Relaxed structures from a DFT study of the gas-phase ligand exchange TiCl4 + AlI3 → TiCl3I + AlClI2

They can include metastable forms and fragments. Learned potentials proposed many of the starting structures.

A free molecule (3 Cl, 1 I and 1 Ti atoms, singlet), relaxed in ωB97X-D3(BJ):
5
pbc="F F F"
Ti -0.059 0 0.052
Cl 0.36 1.459 1.582
Cl -1.892 0.501 -0.965
Cl -0.22 -1.961 0.931
I 1.812 0.001 -1.601

The products' complex (1 Al, 4 Cl, 3 I and 1 Ti atoms, singlet), relaxed in ωB97X-D3(BJ):
9
pbc="F F F"
Ti -0.484 0.779 1.215
Cl 1.361 -0.728 0.626
Cl -1.328 2.776 1.225
Cl -0.437 1.03 -1.246
Cl 0.414 0.825 3.19
Al 0.787 -0.802 -1.525
I 2.714 -0.361 -2.952
I -2.384 -0.784 1.417
I -0.643 -2.735 -1.95

An intermediate (1 Al, 4 Cl, 3 I and 1 Ti atoms, singlet), relaxed in ωB97X-D3(BJ):
9
pbc="F F F"
Ti 0.734 1.386 -0.283
Cl 1.993 1.046 1.414
Cl 1.86 1.701 -2.105
Cl 0.094 3.438 0.046
Cl 0.827 -1.064 -0.92
Al -0.942 -1.72 0.224
I -0.334 -2.32 2.512
I -1.848 0.711 0.21
I -2.384 -3.178 -1.099
